Relaxed point defects in Ru3SeS5 (P21)

Each is one defect in a periodic cell, named by the atoms that it adds and removes. Nearby atoms may have rearranged, and its site needn't be the most stable one. Unless it was free, the lattice is the bulk crystal's, which may come from another functional.

One S vacancy (Ru48S79Se16, charge +2), loosely relaxed in r2SCAN:
143
Lattice="0 -11.3836 0 11.3822 -5.6918 0.011 -0.0132 0 17.0759" pbc="T T T"
Se 2.233 -9.174 0.75
Se 7.879 -14.861 0.787
S 6.357 -12.012 0.761
Se 7.846 -9.186 0.812
S 0.654 -6.318 0.777
S 6.352 -6.305 0.826
Se 2.18 -3.477 0.774
S 0.652 -0.628 0.765
Ru 11.361 -14.157 1.454
Ru 5.652 -14.148 1.452
Ru 2.807 -11.396 1.484
Ru 8.494 -11.408 1.498
Ru 11.337 -8.465 1.453
Ru 2.799 -5.707 1.501
Ru 8.493 -5.708 1.502
Ru 5.655 -8.402 1.554
Se 10.726 -16.396 2.134
Se 5.022 -10.684 2.113
Se 10.715 -10.704 2.139
S 9.184 -7.852 2.148
Se 5.014 -4.986 2.14
S 3.483 -2.161 2.142
S 9.192 -13.553 2.15
S 3.484 -7.83 2.184
S 6.327 -13.578 3.675
S 2.194 -10.756 3.695
S 7.886 -10.762 3.702
S 0.635 -7.891 3.672
S 6.326 -7.883 3.671
S 2.191 -5.057 3.7
S 7.891 -5.058 3.705
S 0.633 -2.199 3.671
Ru 8.535 -14.232 4.317
Ru 2.836 -8.544 4.319
Ru 8.52 -8.543 4.308
Ru 2.839 -2.85 4.311
Ru 0.009 -0.014 4.349
Ru 5.698 -11.397 4.353
Ru 0.008 -5.703 4.351
Ru 5.701 -5.709 4.354
S 10.74 -14.869 4.957
S 3.479 -12.028 4.952
S 9.174 -12.028 4.961
S 5.036 -9.186 4.962
S 10.735 -9.176 4.958
S 3.48 -6.335 4.959
S 9.172 -6.336 4.96
S 5.046 -3.483 4.951
S 7.891 -14.876 6.507
S 6.324 -12.034 6.523
S 2.196 -9.186 6.508
S 7.887 -9.187 6.508
S 0.636 -6.34 6.52
S 6.328 -6.346 6.53
S 2.197 -3.491 6.502
S 0.634 -0.65 6.52
Ru 2.836 -11.396 7.136
Ru 8.528 -11.395 7.139
Ru -0.005 -8.544 7.129
Ru 5.684 -8.547 7.137
Ru 11.374 -8.544 7.139
Ru 2.84 -5.701 7.134
Ru 8.529 -5.706 7.143
Ru 5.686 -2.852 7.134
S 10.738 -16.45 7.766
S 9.167 -13.605 7.759
S 5.045 -10.762 7.759
S 10.738 -10.759 7.765
S 3.477 -7.91 7.755
S 9.166 -7.913 7.762
S 5.049 -5.067 7.761
S 3.477 -2.221 7.754
S 6.322 -13.609 9.318
S 2.196 -10.763 9.315
S 7.892 -10.761 9.321
S 0.631 -7.915 9.309
S 6.324 -7.912 9.326
S 2.199 -5.066 9.315
S 7.89 -5.069 9.328
S 0.628 -2.222 9.312
Ru 8.527 -14.244 9.948
Ru 2.834 -8.557 9.938
Ru 2.833 -2.86 9.942
Ru 5.683 -11.395 9.951
Ru 11.373 -11.394 9.952
Ru 8.519 -8.553 9.952
Ru 5.678 -5.704 9.957
Ru 11.367 -5.702 9.957
S 10.725 -14.882 10.564
S 3.471 -12.036 10.566
S 9.168 -12.035 10.568
S 5.035 -9.193 10.553
S 10.728 -9.193 10.559
S 3.468 -6.34 10.566
S 9.16 -6.341 10.581
S 5.034 -3.5 10.559
S 7.888 -14.878 12.13
S 6.329 -12.032 12.116
S 2.187 -9.198 12.097
S 7.883 -9.195 12.133
S 0.63 -6.333 12.119
S 6.309 -6.329 12.137
S 2.192 -3.493 12.12
S 0.619 -0.645 12.122
Ru 11.37 -14.25 12.736
Ru 11.357 -8.557 12.733
Ru 5.67 -2.856 12.739
Ru 2.833 -11.401 12.757
Ru 8.54 -11.4 12.764
Ru 5.64 -8.57 12.799
Ru 2.839 -5.7 12.76
Ru 8.525 -5.703 12.774
S 10.736 -16.438 13.41
S 9.189 -13.607 13.388
S 5.04 -10.783 13.403
S 10.753 -10.749 13.408
S 3.443 -7.899 13.359
S 9.175 -7.922 13.385
S 5.043 -5.06 13.414
S 3.48 -2.221 13.38
S 7.914 -10.756 14.917
S 2.18 -10.711 14.91
Se 6.35 -7.869 14.947
S 2.209 -5.004 14.935
Se 0.66 -2.17 14.944
Se 6.358 -13.544 14.957
Se 0.679 -7.864 14.953
S 7.892 -5.02 14.951
Ru 2.862 -8.56 15.508
Ru 8.581 -14.252 15.597
Ru 0.023 -11.324 15.626
Ru 5.776 -11.344 15.593
Ru 8.497 -8.588 15.598
Ru 0.047 -5.632 15.634
Ru 2.888 -2.865 15.583
Ru 5.715 -5.699 15.655
S 10.733 -14.87 16.334
Se 3.52 -11.982 16.3
Se 9.214 -12.032 16.324
S 10.722 -9.174 16.321
Se 3.48 -6.356 16.319
Se 9.18 -6.345 16.32
S 5.024 -3.48 16.327

One S vacancy (Ru48S79Se16, charge +1, atomic moments summing to 0.9 μB), loosely relaxed in r2SCAN:
143
Lattice="0 -11.3836 0 11.3822 -5.6918 0.011 -0.0132 0 17.0759" pbc="T T T"
Se 2.234 -9.171 0.744
Se 7.879 -14.862 0.784
S 6.358 -12.003 0.758
Se 7.855 -9.182 0.801
S 0.655 -6.318 0.772
S 6.351 -6.294 0.816
Se 2.182 -3.475 0.77
S 0.655 -0.627 0.761
Ru 5.654 -14.143 1.45
Ru 11.361 -14.157 1.452
Ru 2.81 -11.391 1.481
Ru 8.497 -11.406 1.5
Ru 11.342 -8.462 1.454
Ru 5.661 -8.397 1.539
Ru 2.797 -5.704 1.5
Ru 8.495 -5.706 1.502
Se 10.728 -16.397 2.131
S 9.192 -13.553 2.149
Se 5.026 -10.679 2.109
Se 10.718 -10.702 2.137
S 9.184 -7.853 2.148
Se 5.016 -4.985 2.138
S 3.485 -2.157 2.139
S 3.487 -7.829 2.174
S 6.328 -13.576 3.672
S 2.195 -10.753 3.69
S 7.887 -10.758 3.699
S 0.637 -7.889 3.668
S 6.326 -7.882 3.661
S 2.192 -5.056 3.698
S 7.89 -5.058 3.702
S 0.633 -2.197 3.668
Ru 8.535 -14.233 4.318
Ru 5.699 -11.394 4.35
Ru 2.838 -8.542 4.315
Ru 8.522 -8.541 4.31
Ru 2.839 -2.849 4.311
Ru 0.012 -0.012 4.35
Ru 0.009 -5.702 4.352
Ru 5.701 -5.706 4.354
S 3.48 -12.027 4.95
S 10.74 -14.867 4.956
S 9.174 -12.028 4.96
S 5.037 -9.184 4.958
S 10.736 -9.175 4.958
S 3.48 -6.334 4.958
S 9.173 -6.334 4.96
S 5.047 -3.482 4.952
S 7.89 -14.876 6.508
S 6.324 -12.033 6.521
S 2.197 -9.185 6.504
S 7.888 -9.187 6.506
S 0.637 -6.34 6.521
S 6.329 -6.345 6.528
S 2.198 -3.491 6.502
S 0.635 -0.65 6.52
Ru 2.837 -11.395 7.134
Ru 8.528 -11.396 7.139
Ru -0.004 -8.544 7.129
Ru 5.686 -8.546 7.133
Ru 11.375 -8.544 7.139
Ru 2.841 -5.702 7.135
Ru 8.529 -5.706 7.144
Ru 5.686 -2.852 7.134
S 10.737 -16.45 7.768
S 9.168 -13.605 7.761
S 5.046 -10.759 7.759
S 10.738 -10.759 7.766
S 3.479 -7.911 7.755
S 9.167 -7.913 7.764
S 5.05 -5.067 7.764
S 3.478 -2.22 7.756
S 6.323 -13.609 9.32
S 2.197 -10.762 9.315
S 7.891 -10.759 9.323
S 0.63 -7.913 9.311
S 6.321 -7.912 9.323
S 2.199 -5.067 9.318
S 7.889 -5.07 9.332
S 0.629 -2.222 9.314
Ru 8.528 -14.245 9.948
Ru 5.682 -11.395 9.946
Ru 2.833 -8.555 9.935
Ru 2.834 -2.861 9.941
Ru 11.371 -11.392 9.952
Ru 8.521 -8.552 9.951
Ru 5.676 -5.702 9.957
Ru 11.367 -5.702 9.957
S 10.724 -14.884 10.565
S 3.473 -12.036 10.567
S 9.167 -12.035 10.571
S 5.038 -9.19 10.557
S 10.723 -9.192 10.564
S 3.47 -6.34 10.569
S 9.159 -6.343 10.587
S 5.035 -3.503 10.564
S 7.886 -14.883 12.133
S 6.326 -12.034 12.117
S 2.185 -9.196 12.099
S 7.872 -9.193 12.137
S 0.629 -6.333 12.121
S 2.19 -3.492 12.122
S 0.618 -0.645 12.124
S 6.308 -6.346 12.155
Ru 11.368 -14.25 12.733
Ru 11.356 -8.557 12.733
Ru 5.671 -2.856 12.736
Ru 2.834 -11.4 12.755
Ru 8.54 -11.403 12.764
Ru 5.635 -8.579 12.762
Ru 2.835 -5.699 12.76
Ru 8.519 -5.709 12.78
S 10.733 -16.439 13.412
S 9.188 -13.609 13.39
S 5.044 -10.771 13.395
S 10.749 -10.747 13.408
S 3.454 -7.901 13.35
S 9.156 -7.924 13.401
S 5.046 -5.063 13.425
S 3.484 -2.218 13.38
S 2.186 -10.708 14.911
S 7.922 -10.749 14.92
S 2.207 -5.002 14.936
Se 0.664 -2.171 14.944
Se 6.358 -13.537 14.959
Se 0.685 -7.866 14.952
S 7.876 -5.036 14.953
Se 6.238 -7.984 15.059
Ru 2.876 -8.554 15.506
Ru 8.584 -14.253 15.597
Ru 0.023 -11.322 15.625
Ru 5.781 -11.33 15.586
Ru 8.532 -8.601 15.608
Ru 0.045 -5.634 15.63
Ru 2.894 -2.861 15.582
Ru 5.703 -5.666 15.666
S 10.733 -14.873 16.33
Se 3.525 -11.979 16.296
Se 9.213 -12.038 16.323
S 10.721 -9.174 16.316
Se 9.176 -6.353 16.315
Se 3.486 -6.347 16.314
S 5.033 -3.481 16.319

One interstitial Ru atom (Ru49S80Se16, charge +2), loosely relaxed in r2SCAN:
145
Lattice="0 -11.3836 0 11.3822 -5.6918 0.011 -0.0132 0 17.0759" pbc="T T T"
S 0.669 -6.307 0.728
S 6.352 -6.315 0.75
Se 2.176 -3.475 0.746
S 0.635 -0.642 0.744
Se 7.878 -14.865 0.768
S 6.34 -12.007 0.761
Se 2.195 -9.172 0.775
Se 7.888 -9.191 0.762
Ru 5.653 -14.147 1.436
Ru 0 -8.452 1.427
Ru 5.681 -8.454 1.427
Ru 11.341 -8.483 1.447
Ru 2.789 -11.421 1.477
Ru 8.491 -11.416 1.496
Ru 2.82 -5.68 1.458
Ru 8.485 -5.714 1.487
Se 10.692 -16.412 2.111
S 9.181 -13.562 2.146
Se 5.019 -10.69 2.116
Se 10.715 -10.72 2.115
S 9.174 -7.874 2.133
S 3.593 -7.762 2.072
Se 5.038 -4.993 2.109
S 3.487 -2.181 2.114
S 0.86 -7.699 3.487
S 2.067 -11.066 3.584
S 0.614 -2.309 3.649
S 6.273 -13.553 3.652
S 7.886 -10.776 3.691
S 6.375 -7.881 3.661
S 7.854 -5.075 3.669
S 2.209 -5.016 3.667
Ru 3.102 -8.261 4.234
Ru 8.472 -14.26 4.325
Ru 8.529 -8.564 4.314
Ru 0.025 -5.71 4.338
Ru 2.836 -2.865 4.312
Ru 5.674 -11.376 4.351
Ru 11.251 -5.888 4.394
Ru 5.71 -5.662 4.352
Ru 1.047 -9.455 4.827
S 5.043 -3.464 4.946
S 3.481 -12.045 4.968
S 9.172 -12.046 4.956
S 10.719 -9.22 4.972
S 5.106 -9.126 4.975
S 9.072 -6.421 4.991
S 3.566 -6.231 4.967
S 10.319 -15.113 5.168
S 7.808 -14.892 6.544
S 6.315 -12.025 6.527
S 7.896 -9.203 6.512
S 0.642 -6.361 6.516
S 6.323 -6.332 6.539
S 2.192 -3.503 6.501
S 2.289 -9.15 6.607
S 0.603 -0.723 6.559
Ru 2.83 -11.391 7.128
Ru 8.535 -11.416 7.141
Ru 2.859 -5.697 7.14
Ru 5.667 -2.844 7.139
Ru 11.343 -14.291 7.157
Ru 11.373 -8.578 7.153
Ru 5.716 -8.526 7.156
Ru 8.5 -5.727 7.161
S 10.722 -16.501 7.821
S 9.139 -13.614 7.789
S 5.055 -10.752 7.775
S 10.739 -10.793 7.771
S 9.167 -7.936 7.779
S 5.049 -5.051 7.784
S 3.46 -2.218 7.764
S 3.571 -7.844 7.85
S 6.314 -13.601 9.332
S 2.208 -10.758 9.34
S 7.897 -10.765 9.332
S 0.644 -7.906 9.334
S 6.341 -7.908 9.346
S 2.204 -5.067 9.332
S 7.892 -5.07 9.348
S 0.63 -2.239 9.332
Ru -0.006 -5.709 9.943
Ru 2.836 -2.859 9.943
Ru 8.53 -14.245 9.955
Ru 5.681 -11.389 9.953
Ru 8.534 -8.558 9.954
Ru 2.86 -8.535 9.97
Ru 5.688 -5.692 9.963
Ru -0.008 -0.016 9.958
S 10.727 -14.89 10.572
S 3.478 -12.032 10.58
S 9.169 -12.035 10.587
S 5.047 -9.187 10.576
S 10.732 -9.198 10.572
S 9.17 -6.35 10.594
S 3.486 -6.331 10.596
S 5.037 -3.493 10.567
S 7.89 -14.876 12.139
S 6.325 -12.02 12.137
S 2.198 -9.186 12.136
S 7.892 -9.184 12.137
S 0.635 -6.331 12.133
S 6.326 -6.328 12.143
S 2.201 -3.492 12.127
S 0.637 -0.642 12.142
Ru 11.368 -14.244 12.733
Ru 11.368 -8.554 12.733
Ru 5.677 -8.55 12.731
Ru 5.675 -2.855 12.727
Ru 2.848 -11.387 12.765
Ru 8.538 -11.391 12.769
Ru 2.846 -5.695 12.765
Ru 8.539 -5.7 12.771
S 10.748 -16.433 13.415
S 9.187 -13.601 13.388
S 5.06 -10.736 13.41
S 10.746 -10.741 13.409
S 3.498 -7.907 13.388
S 9.189 -7.911 13.388
S 5.059 -5.042 13.408
S 3.498 -2.214 13.378
Se 6.366 -13.547 14.95
S 2.204 -10.704 14.936
S 7.898 -10.709 14.94
Se 0.673 -7.862 14.948
Se 6.367 -7.856 14.949
S 2.202 -5.01 14.928
S 7.897 -5.014 14.938
Se 0.673 -2.168 14.941
Ru 8.587 -14.255 15.586
Ru 0.033 -11.318 15.625
Ru 5.729 -11.307 15.63
Ru 2.897 -8.557 15.59
Ru 8.588 -8.565 15.583
Ru 0.035 -5.623 15.621
Ru 5.729 -5.616 15.627
Ru 2.895 -2.865 15.574
S 10.727 -14.867 16.309
Se 3.51 -12.019 16.279
Se 9.196 -12.027 16.304
S 5.049 -9.16 16.305
S 10.73 -9.171 16.302
Se 3.509 -6.321 16.282
Se 9.191 -6.335 16.297
S 5.043 -3.471 16.301

One interstitial Ru atom (Ru49S80Se16, charge +4), loosely relaxed in r2SCAN:
145
Lattice="0 -11.3836 0 11.3822 -5.6918 0.011 -0.0132 0 17.0759" pbc="T T T"
Se 2.202 -9.189 0.736
S 0.673 -6.298 0.706
Se 7.884 -14.869 0.776
S 6.354 -12.016 0.757
Se 7.894 -9.186 0.768
S 6.36 -6.32 0.75
Se 2.19 -3.47 0.754
S 0.655 -0.623 0.767
Ru 5.663 -14.156 1.441
Ru 11.37 -14.151 1.444
Ru 5.678 -8.465 1.429
Ru 2.805 -11.403 1.485
Ru 8.505 -11.412 1.503
Ru 11.353 -8.457 1.454
Ru 2.824 -5.696 1.457
Ru 8.5 -5.71 1.503
S 3.549 -7.827 2.048
Se 10.721 -16.397 2.145
Se 5.043 -10.709 2.105
Se 10.725 -10.693 2.087
S 9.184 -7.861 2.138
Se 5.048 -5.009 2.102
S 3.496 -2.166 2.12
S 9.178 -13.561 2.157
S 0.836 -7.723 3.361
S 6.351 -7.887 3.646
S 0.642 -2.193 3.644
S 6.306 -13.585 3.656
S 2.202 -10.775 3.664
S 7.901 -10.77 3.689
S 7.883 -5.076 3.687
S 2.243 -5.01 3.651
Ru 2.94 -8.503 4.231
Ru 8.505 -14.26 4.346
Ru 5.714 -11.393 4.346
Ru 8.542 -8.554 4.314
Ru 0.073 -5.666 4.317
Ru 5.713 -5.699 4.345
Ru 2.846 -2.838 4.301
Ru 11.367 -5.719 4.409
S 3.493 -12.026 4.931
S 5.143 -9.178 4.926
S 10.726 -9.148 4.943
S 3.541 -6.293 4.92
S 5.039 -3.476 4.934
S 9.168 -12.03 4.953
S 9.142 -6.379 4.971
S 10.476 -15.078 5.215
Ru 0.825 -7.992 5.566
S 2.488 -9.283 6.402
S 7.771 -14.902 6.498
S 6.306 -12.041 6.518
S 7.897 -9.196 6.508
S 6.31 -6.352 6.516
S 0.688 -6.021 6.494
S 2.212 -3.447 6.499
S 0.645 -0.667 6.515
Ru 2.845 -11.399 7.132
Ru 5.71 -8.541 7.141
Ru 2.846 -5.688 7.126
Ru 5.642 -2.864 7.13
Ru 8.526 -11.418 7.155
Ru 11.366 -8.535 7.157
Ru 8.491 -5.747 7.166
Ru 10.956 -14.46 7.502
S 8.961 -13.584 7.818
S 5.067 -10.773 7.775
S 10.676 -10.725 7.841
S 3.521 -7.902 7.776
S 9.148 -7.944 7.782
S 5.046 -5.069 7.775
S 3.462 -2.224 7.778
S 10.632 -16.645 7.884
S 6.278 -13.619 9.339
S 2.196 -10.771 9.33
S 7.876 -10.767 9.349
S 6.321 -7.922 9.335
S 2.201 -5.062 9.339
S 0.626 -2.234 9.339
S 0.608 -7.892 9.416
S 7.865 -5.09 9.354
Ru 2.829 -8.558 9.923
Ru 8.506 -14.261 9.953
Ru 5.672 -11.4 9.956
Ru 11.357 -11.388 9.973
Ru 8.521 -8.562 9.959
Ru 5.667 -5.707 9.954
Ru 11.362 -5.729 9.981
Ru 2.826 -2.863 9.951
S 10.724 -14.888 10.632
S 3.472 -12.036 10.587
S 9.155 -12.035 10.601
S 5.033 -9.195 10.565
S 10.719 -9.187 10.588
S 9.151 -6.362 10.615
S 3.465 -6.344 10.58
S 5.023 -3.506 10.576
S 6.316 -12.026 12.146
S 2.2 -9.188 12.135
S 7.884 -9.189 12.144
S 6.314 -6.335 12.142
S 2.195 -3.494 12.138
S 7.879 -14.883 12.157
S 0.625 -6.328 12.156
S 0.637 -0.649 12.161
Ru 5.67 -8.554 12.727
Ru 11.361 -8.552 12.741
Ru 5.671 -2.864 12.73
Ru 11.358 -14.25 12.756
Ru 2.844 -11.393 12.765
Ru 8.533 -11.396 12.774
Ru 2.838 -5.702 12.762
Ru 8.533 -5.707 12.778
S 10.744 -16.441 13.429
S 9.183 -13.602 13.399
S 5.056 -10.743 13.41
S 10.738 -10.738 13.416
S 3.496 -7.911 13.375
S 9.183 -7.914 13.398
S 5.054 -5.051 13.408
S 3.496 -2.219 13.385
S 2.209 -10.712 14.937
S 7.898 -10.711 14.946
Se 6.368 -7.861 14.949
S 2.207 -5.011 14.931
Se 6.365 -13.556 14.955
Se 0.681 -7.859 14.953
S 7.898 -5.018 14.953
Se 0.675 -2.168 14.954
Ru 8.59 -14.257 15.593
Ru 0.036 -11.313 15.636
Ru 5.732 -11.317 15.629
Ru 2.899 -8.565 15.575
Ru 8.589 -8.567 15.587
Ru 0.037 -5.622 15.624
Ru 5.731 -5.623 15.625
Ru 2.897 -2.869 15.578
S 10.73 -14.869 16.299
Se 3.511 -12.026 16.294
Se 9.196 -12.027 16.305
S 5.053 -9.173 16.297
S 10.734 -9.164 16.308
Se 3.514 -6.329 16.275
Se 9.198 -6.337 16.309
S 5.046 -3.477 16.305

One interstitial Ru atom (Ru49S80Se16, charge -2), loosely relaxed in r2SCAN:
145
Lattice="0 -11.3836 0 11.3822 -5.6918 0.011 -0.0132 0 17.0759" pbc="T T T"
Se 2.197 -9.198 0.709
S 0.679 -6.312 0.676
S 6.373 -6.329 0.746
Se 7.874 -14.877 0.779
S 6.366 -12.027 0.758
Se 7.901 -9.198 0.773
Se 2.182 -3.488 0.757
S 0.664 -0.633 0.76
Ru 5.657 -14.161 1.446
Ru 11.356 -14.171 1.362
Ru 5.693 -8.469 1.42
Ru 2.816 -11.412 1.477
Ru 8.516 -11.417 1.509
Ru 11.362 -8.463 1.454
Ru 2.832 -5.698 1.454
Ru 8.508 -5.714 1.505
S 3.579 -7.829 2.047
Se 5.041 -10.7 2.123
Se 10.728 -10.692 2.138
Se 5.035 -5.006 2.126
S 3.505 -2.162 2.14
Se 10.728 -16.378 2.155
S 9.205 -13.565 2.163
S 9.211 -7.853 2.155
S 0.897 -7.661 3.226
S 2.222 -10.76 3.641
S 6.397 -7.876 3.648
S 0.671 -2.177 3.646
S 6.329 -13.574 3.653
S 7.909 -10.77 3.7
S 7.879 -5.065 3.686
S 2.218 -5.014 3.668
Ru 3.076 -8.544 4.191
Ru 8.486 -14.263 4.336
Ru 8.569 -8.555 4.323
Ru 2.855 -2.852 4.312
Ru 5.727 -11.401 4.357
Ru 11.372 -5.752 4.396
Ru 5.72 -5.702 4.353
Ru 0.027 -5.648 4.366
S 3.51 -12.045 4.947
S 5.173 -9.192 4.944
S 3.552 -6.337 4.942
S 9.196 -12.046 4.984
S 10.741 -9.19 4.984
S 9.179 -6.389 4.991
S 5.033 -3.497 4.952
S 10.471 -15.094 5.184
Ru 0.865 -8.139 5.314
S 2.434 -9.277 6.341
S 7.798 -14.903 6.52
S 6.331 -12.054 6.521
S 7.904 -9.196 6.506
S 6.329 -6.355 6.52
S 2.184 -3.502 6.503
S 0.645 -0.658 6.518
S 0.656 -6.334 6.568
Ru 2.846 -11.401 7.126
Ru 5.726 -8.539 7.145
Ru 5.647 -2.865 7.139
Ru 8.514 -11.401 7.171
Ru 11.364 -8.516 7.172
Ru 2.845 -5.708 7.162
Ru 8.491 -5.73 7.174
Ru 11.086 -14.29 7.408
S 5.051 -10.759 7.769
S 3.53 -7.882 7.799
S 9.165 -7.904 7.793
S 5.024 -5.063 7.776
S 3.454 -2.224 7.772
S 10.631 -16.481 7.886
S 9.044 -13.585 7.859
S 10.678 -10.681 7.853
S 6.283 -13.605 9.334
S 2.167 -10.742 9.306
S 7.859 -10.748 9.34
S 6.325 -7.906 9.328
S 2.173 -5.057 9.327
S 7.846 -5.064 9.345
S 0.618 -2.204 9.334
S 0.581 -7.873 9.373
Ru 2.811 -8.551 9.942
Ru 8.465 -14.242 9.986
Ru 5.659 -11.394 9.954
Ru 11.343 -11.375 9.999
Ru 8.514 -8.548 9.967
Ru 5.662 -5.703 9.958
Ru 11.34 -5.709 9.991
Ru 2.812 -2.86 9.953
S 10.684 -14.89 10.637
S 3.459 -12.033 10.583
S 9.144 -12.032 10.616
S 5.01 -9.196 10.568
S 10.704 -9.184 10.599
S 9.151 -6.353 10.62
S 3.461 -6.346 10.59
S 5.002 -3.508 10.579
S 6.308 -12.029 12.137
S 2.169 -9.195 12.119
S 7.869 -9.195 12.137
S 0.623 -6.341 12.141
S 6.315 -6.338 12.134
S 2.173 -3.499 12.126
S 0.63 -0.648 12.146
S 7.859 -14.89 12.159
Ru 5.665 -8.549 12.724
Ru 11.354 -8.548 12.748
Ru 5.656 -2.86 12.737
Ru 11.346 -14.249 12.756
Ru 2.831 -11.391 12.764
Ru 8.517 -11.393 12.782
Ru 2.83 -5.698 12.765
Ru 8.521 -5.703 12.788
S 10.728 -16.428 13.443
S 9.179 -13.595 13.416
S 5.038 -10.729 13.421
S 10.72 -10.727 13.429
S 3.497 -7.898 13.381
S 9.185 -7.902 13.408
S 5.033 -5.037 13.422
S 3.489 -2.208 13.394
S 2.194 -10.705 14.924
S 7.886 -10.703 14.95
Se 0.682 -7.854 14.937
Se 6.373 -7.856 14.943
S 2.192 -5.006 14.926
Se 6.36 -13.548 14.954
S 7.884 -5.012 14.951
Se 0.676 -2.166 14.953
Ru 8.576 -14.257 15.59
Ru 0.031 -11.318 15.623
Ru 5.724 -11.316 15.63
Ru 2.902 -8.568 15.559
Ru 8.59 -8.564 15.591
Ru 0.03 -5.615 15.612
Ru 5.724 -5.624 15.625
Ru 2.892 -2.872 15.58
S 10.706 -14.885 16.293
Se 3.514 -12.037 16.305
Se 9.208 -12.038 16.325
S 5.043 -9.18 16.31
S 10.725 -9.177 16.33
Se 3.518 -6.345 16.293
Se 9.208 -6.345 16.327
S 5.03 -3.489 16.322

One interstitial Ru atom (Ru49S80Se16, charge +3, atomic moments summing to 0.9 μB), loosely relaxed in r2SCAN:
145
Lattice="0 -11.3836 0 11.3822 -5.6918 0.011 -0.0132 0 17.0759" pbc="T T T"
S 0.66 -6.292 0.716
S 6.354 -6.311 0.743
Se 2.174 -3.461 0.747
S 0.635 -0.631 0.749
Se 7.88 -14.861 0.767
S 6.344 -12.008 0.759
Se 2.183 -9.178 0.75
Se 7.89 -9.187 0.757
Ru 5.658 -14.145 1.439
Ru 5.675 -8.455 1.418
Ru -0.001 -8.439 1.423
Ru 2.791 -11.41 1.488
Ru 8.49 -11.409 1.496
Ru 11.337 -8.466 1.451
Ru 2.813 -5.674 1.452
Ru 8.484 -5.709 1.488
S 3.59 -7.753 1.989
Se 10.697 -16.397 2.115
S 9.184 -13.552 2.141
Se 5.025 -10.694 2.113
Se 10.712 -10.703 2.11
S 9.17 -7.865 2.134
Se 5.04 -4.991 2.105
S 3.492 -2.172 2.12
S 0.865 -7.648 3.456
S 2.086 -11.031 3.6
S 6.291 -13.562 3.655
S 7.891 -10.772 3.692
S 6.375 -7.889 3.662
S 7.865 -5.071 3.673
S 2.197 -4.982 3.662
S 0.61 -2.279 3.658
Ru 3.154 -8.201 4.136
Ru 8.496 -14.257 4.322
Ru 8.533 -8.555 4.318
Ru 0.026 -5.691 4.331
Ru 5.705 -5.668 4.348
Ru 2.839 -2.849 4.314
Ru 5.681 -11.381 4.353
Ru 11.293 -5.826 4.399
Ru 1.187 -9.379 4.846
S 5.05 -3.463 4.944
S 3.493 -12.051 4.984
S 9.175 -12.04 4.955
S 10.718 -9.204 4.973
S 5.134 -9.146 4.964
S 9.091 -6.402 4.99
S 3.547 -6.192 4.959
S 10.403 -15.078 5.121
S 7.828 -14.897 6.536
S 6.319 -12.035 6.528
S 7.898 -9.203 6.516
S 0.632 -6.36 6.521
S 6.319 -6.343 6.535
S 2.191 -3.503 6.504
S 0.602 -0.725 6.566
S 2.192 -9.249 6.793
Ru 8.532 -11.418 7.142
Ru 5.698 -8.543 7.148
Ru 2.849 -5.718 7.129
Ru 5.672 -2.857 7.137
Ru 11.347 -14.304 7.177
Ru 2.828 -11.423 7.169
Ru 11.37 -8.578 7.154
Ru 8.501 -5.732 7.161
S 10.711 -16.508 7.825
S 9.132 -13.619 7.785
S 5.055 -10.772 7.781
S 10.736 -10.795 7.774
S 3.544 -7.866 7.814
S 9.16 -7.941 7.782
S 5.049 -5.065 7.778
S 3.47 -2.25 7.772
S 6.315 -13.613 9.333
S 7.892 -10.771 9.335
S 6.33 -7.919 9.342
S 2.198 -5.078 9.332
S 7.886 -5.076 9.349
S 0.626 -2.246 9.337
S 2.204 -10.789 9.378
S 0.626 -7.911 9.353
Ru 2.836 -2.873 9.947
Ru 8.527 -14.252 9.955
Ru 5.679 -11.401 9.955
Ru 11.368 -11.407 9.956
Ru 2.855 -8.55 9.969
Ru 8.528 -8.564 9.954
Ru 5.68 -5.703 9.957
Ru 11.367 -5.716 9.976
S 10.72 -14.898 10.581
S 3.48 -12.05 10.596
S 9.162 -12.039 10.589
S 5.043 -9.198 10.575
S 10.727 -9.202 10.573
S 9.161 -6.355 10.595
S 3.48 -6.341 10.59
S 5.037 -3.503 10.568
S 7.886 -14.88 12.14
S 6.323 -12.024 12.14
S 2.197 -9.19 12.14
S 7.888 -9.189 12.138
S 0.629 -6.332 12.135
S 6.322 -6.332 12.141
S 2.195 -3.496 12.13
S 0.632 -0.647 12.148
Ru 11.364 -14.246 12.735
Ru 5.674 -8.552 12.73
Ru 11.362 -8.556 12.734
Ru 5.673 -2.858 12.727
Ru 2.846 -11.395 12.773
Ru 8.534 -11.394 12.771
Ru 2.842 -5.698 12.763
Ru 8.534 -5.703 12.773
S 10.744 -16.434 13.415
S 9.184 -13.603 13.388
S 5.058 -10.74 13.409
S 10.741 -10.742 13.406
S 3.495 -7.909 13.382
S 9.184 -7.913 13.387
S 5.055 -5.045 13.402
S 3.495 -2.22 13.381
Se 6.363 -13.549 14.949
S 2.2 -10.705 14.936
S 7.896 -10.709 14.939
Se 0.671 -7.861 14.945
Se 6.368 -7.856 14.946
S 2.198 -5.006 14.923
S 7.895 -5.014 14.939
Se 0.67 -2.167 14.942
Ru 8.584 -14.254 15.586
Ru 0.03 -11.316 15.627
Ru 5.727 -11.31 15.63
Ru 2.895 -8.56 15.58
Ru 8.588 -8.565 15.583
Ru 0.031 -5.62 15.616
Ru 5.726 -5.618 15.623
Ru 2.893 -2.863 15.578
S 10.724 -14.864 16.306
Se 3.508 -12.018 16.283
Se 9.192 -12.025 16.301
S 5.05 -9.165 16.296
S 10.731 -9.167 16.304
Se 3.504 -6.316 16.266
Se 9.191 -6.334 16.298
S 5.043 -3.471 16.301
